Relaxed structures from a DFT study of the I2 stacking fault on (0 0 0 1) with displacement vector 1/3[1 0 -1 0] in hcp Ru

They can include metastable forms and reference structures, such as a clean host or a free molecule. Learned potentials proposed many of the starting structures, and made any amorphous part.

The faulted cell (Ru20), relaxed in r2SCAN:
{"group": "P-1", "cell": {"a": 2.704, "b": 2.704, "c": 42.813, "alpha": 91.81, "beta": 90.0, "gamma": 120.0}, "sites": [["Ru", "2i", 0.0918, 0.6842, 0.2761], ["Ru", "2i", 0.1249, 0.7503, 0.3753], ["Ru", "2i", 0.1584, 0.8169, 0.4752], ["Ru", "2i", 0.1918, 0.8831, 0.5747], ["Ru", "2i", 0.2249, 0.9492, 0.6741], ["Ru", "2i", 0.2753, 0.0509, 0.8259], ["Ru", "2i", 0.3083, 0.1171, 0.9253], ["Ru", "2i", 0.3416, 0.183, 0.0248], ["Ru", "2i", 0.3749, 0.2495, 0.1247], ["Ru", "2i", 0.408, 0.3158, 0.2239]]}
